Relaxed point defects in Li2MgZrO4 (I-4m2)

Each is one defect in a periodic cell, named by the atoms that it adds and removes. Nearby atoms may have rearranged, and its site needn't be the most stable one. Unless it was free, the lattice is the bulk crystal's, which may come from another functional.

One O vacancy (Li24Mg12O47Zr12), relaxed in HSE06:
95
Lattice="6.2878 6.2878 4.5016 12.5757 0 0 2.0959 10.4797 -4.5016" pbc="T T T"
O 6.288 10.526 -2.452
O 10.481 10.527 -2.453
O 2.095 6.312 -2.364
O 6.289 6.304 -2.361
O 10.48 6.302 -2.363
Li 4.194 6.303 -2.222
Li 8.383 6.299 -2.231
Li 12.574 6.299 -2.225
Mg 6.296 8.444 -2.206
Mg 10.474 8.446 -2.207
Mg 14.669 8.47 -2.201
Li 4.275 10.557 -2.178
Li 8.385 10.553 -2.199
Li 12.491 10.557 -2.173
Mg 6.297 12.593 -2.233
Mg 10.472 12.593 -2.234
Mg 14.671 12.55 -2.243
O 4.204 8.417 -2.054
O 8.385 8.43 -2.059
O 12.563 8.415 -2.05
O 8.384 12.603 -1.989
O 12.556 12.608 -1.983
O 16.787 12.608 -1.985
Li 2.094 2.064 -0.316
Li 6.288 2.069 -0.335
Li 10.483 2.063 -0.321
Li 6.289 6.279 -0.252
Li 10.482 6.277 -0.287
Li 14.668 6.281 -0.285
O 2.094 4.167 -0.206
O 6.288 4.167 -0.201
O 10.481 4.163 -0.209
O 6.291 8.397 -0.108
O 10.478 8.395 -0.111
O 14.67 8.383 -0.1
O 12.576 2.072 0.032
Zr 4.188 4.168 -0.045
Zr 8.388 4.167 -0.048
Zr 12.575 4.161 -0.038
Zr 8.386 8.385 0.015
Zr 12.573 8.379 0.019
Zr 16.767 8.384 0.013
O 6.292 12.608 -0.04
Zr 8.384 12.61 0.049
O 10.475 12.609 -0.039
Zr 12.575 12.604 0.045
O 14.671 12.614 -0.032
Zr 16.768 12.605 0.043
O 4.19 2.087 0.051
O 8.383 2.086 0.051
O 4.186 6.283 0.061
O 8.393 6.284 0.058
O 12.572 6.277 0.067
O 8.385 10.491 0.172
O 12.56 10.485 0.176
O 16.782 10.486 0.174
O 8.382 14.701 0.221
O 12.573 14.682 0.219
O 16.769 14.682 0.219
Li 6.292 10.504 0.284
Li 10.478 10.503 0.289
Li 14.67 10.502 0.278
Li 14.672 14.686 0.33
Li 10.478 14.701 0.364
Li 18.866 14.701 0.361
O 12.575 4.149 1.983
O 4.197 4.169 1.977
O 8.38 4.17 1.975
O 8.39 8.348 2.076
O 12.572 8.346 2.083
O 16.766 8.346 2.076
Li 6.289 4.16 2.158
Li 10.48 4.164 2.217
Li 14.669 4.166 2.214
Mg 8.402 6.22 2.204
Mg 12.575 6.212 2.22
Mg 16.751 6.221 2.204
Li 6.288 8.333 2.205
Li 10.48 8.316 2.227
Li 14.67 8.315 2.217
Mg 8.382 10.483 2.237
Mg 12.573 10.483 2.238
Mg 16.771 10.48 2.235
O 6.289 6.247 2.38
O 10.484 6.237 2.436
O 14.666 6.237 2.435
O 10.478 10.471 2.367
O 14.671 10.467 2.363
O 18.867 10.468 2.365
O 8.377 6.268 4.33
O 12.576 6.269 4.346
O 16.775 6.268 4.328
Zr 6.288 6.276 4.421
Zr 10.481 6.284 4.491
Zr 14.671 6.285 4.49
